Relaxed structures: R-3m RbLuO2(0001) on Fm-3m ThO2(111)

4 cells of RbLuO2(0001) on 3 of ThO2(111), with [11-20] along [1-21]; the film is strained by +1.7% and +1.7% in the plane and −0.8% along its normal. The learned potential PET-MAD placed the film on the substrate, for up to three pairs of terminations. DFT then relaxed up to 6 Å on each side of the interface, with the rest of the substrate held and the rest of the film rigid, and the same atoms of each slab alone.

The interface (12 Lu, 60 O, 12 Rb and 18 Th atoms), relaxed in r2SCAN+rVV10:
102
Lattice="0 6.8458 0 -5.9287 -3.4229 0 0 0 53.76" pbc="T T F"
O -3.957 0.001 7.106
O -0.005 0.001 7.106
O -1.981 3.424 7.106
Th -3.955 -2.283 7.842
Th -1.979 1.14 7.842
Th -0.003 4.563 7.842
O -1.977 -1.138 8.682
O -3.954 2.284 8.682
O -0.001 2.284 8.682
O -3.952 -2.282 10.193
O -1.976 1.141 10.193
O 0 4.563 10.193
Th -1.978 -1.141 11.011
Th -3.955 2.282 11.011
Th -0.002 2.282 11.011
O -3.952 0 11.827
O 0 0 11.827
O -1.976 3.423 11.827
O -1.976 -1.141 13.441
O -3.952 2.282 13.441
O 0 2.282 13.441
Th -3.952 0 14.248
Th 0 0 14.248
Th -1.976 3.423 14.248
O -3.952 -2.282 15.054
O -1.976 1.141 15.054
O 0 4.564 15.054
O -3.952 0 16.668
O 0 0 16.668
O -1.976 3.423 16.668
Th -3.952 -2.282 17.475
Th -1.976 1.141 17.475
Th 0 4.564 17.475
O -1.976 -1.141 18.282
O -3.952 2.282 18.282
O 0 2.282 18.282
O -3.953 -2.282 19.906
O -1.976 1.141 19.904
O 0 4.563 19.906
Th -3.95 2.283 20.711
Th -0.002 2.283 20.711
Th -1.976 5.701 20.71
O -3.948 0 21.537
O -0.004 0 21.537
O -1.977 3.42 21.542
O -5.924 -1.137 23.085
O -3.957 2.286 23.085
O -1.976 5.692 23.09
Th -3.948 -0.001 23.902
Th -0.004 -0.001 23.901
Th -1.976 3.419 23.921
O -1.975 1.142 24.64
O -3.964 -2.285 24.683
O -5.918 1.137 24.687
Rb -4.898 -2.236 27.937
Rb -5.007 1.184 27.934
O -3.92 -0.529 29.73
O -3.92 2.892 29.731
O -0.834 1.181 29.828
O -0.844 4.604 29.833
Lu -2.844 1.182 30.783
Lu -2.844 4.604 30.801
Lu -5.845 -0.532 30.912
Lu -5.845 2.895 30.911
O -1.911 -0.53 31.922
O -1.911 2.892 31.922
O -4.815 -2.242 31.972
O -4.815 1.181 31.967
Rb -3.855 -0.531 34.049
Rb -0.891 1.181 34.049
Rb -3.855 2.892 34.049
Rb -0.891 4.604 34.049
O -5.832 -0.531 36.153
O -2.867 1.181 36.153
O -5.832 2.892 36.153
O -2.867 4.604 36.153
Lu -4.843 -2.243 37.245
Lu -1.879 -0.531 37.245
Lu -4.843 1.18 37.245
Lu -1.879 2.892 37.245
O -3.856 -0.531 38.338
O -0.891 1.18 38.338
O -3.856 2.892 38.338
O -0.891 4.603 38.338
Rb -5.832 -0.531 40.442
Rb -2.867 1.181 40.442
Rb -5.832 2.892 40.442
Rb -2.867 4.603 40.442
O -4.868 -2.246 42.486
O -1.854 -0.534 42.525
O -4.868 1.177 42.486
O -1.854 2.889 42.525
Lu -3.843 -0.534 43.593
Lu -3.843 2.889 43.593
Lu -0.912 1.176 43.694
Lu -0.912 4.599 43.694
O -2.917 1.177 44.677
O -2.917 4.6 44.677
O -5.771 -0.533 44.76
O -5.771 2.89 44.76
Rb -4.751 -2.243 46.627
Rb -4.751 1.18 46.627

The strained slab of R-3m RbLuO2(0001) alone (12 Lu, 24 O and 12 Rb atoms), relaxed in r2SCAN+rVV10:
48
Lattice="0 6.8458 0 -5.9287 -3.4229 0 0 0 32" pbc="T T F"
Rb -4.957 -2.245 6.704
Rb -4.96 1.178 6.704
O -3.923 -0.532 8.48
O -3.923 2.891 8.48
O -0.84 1.18 8.583
O -0.84 4.603 8.583
Lu -2.846 1.181 9.546
Lu -2.846 4.604 9.547
Lu -5.848 -0.531 9.667
Lu -5.848 2.892 9.667
O -4.815 -2.243 10.723
O -1.913 -0.531 10.676
O -4.815 1.18 10.723
O -1.913 2.892 10.676
Rb -3.855 -0.531 12.806
Rb -0.89 1.18 12.806
Rb -3.855 2.892 12.806
Rb -0.89 4.603 12.806
O -5.831 -0.531 14.91
O -2.866 1.18 14.91
O -5.831 2.892 14.91
O -2.866 4.603 14.91
Lu -4.843 -2.243 16.003
Lu -1.878 -0.531 16.003
Lu -4.843 1.18 16.003
Lu -1.878 2.892 16.003
O -3.855 -0.532 17.096
O -0.891 1.18 17.096
O -3.855 2.891 17.096
O -0.891 4.603 17.096
Rb -5.831 -0.531 19.199
Rb -2.866 1.18 19.199
Rb -5.831 2.892 19.199
Rb -2.866 4.603 19.199
O -4.867 -2.246 21.243
O -4.867 1.177 21.243
O -1.853 -0.535 21.282
O -1.853 2.888 21.282
Lu -3.843 -0.534 22.35
Lu -3.843 2.889 22.35
Lu -0.911 1.176 22.451
Lu -0.911 4.599 22.451
O -2.917 1.177 23.434
O -2.917 4.6 23.434
O -5.77 -0.533 23.517
O -5.77 2.89 23.517
Rb -4.75 -2.243 25.384
Rb -4.75 1.18 25.384
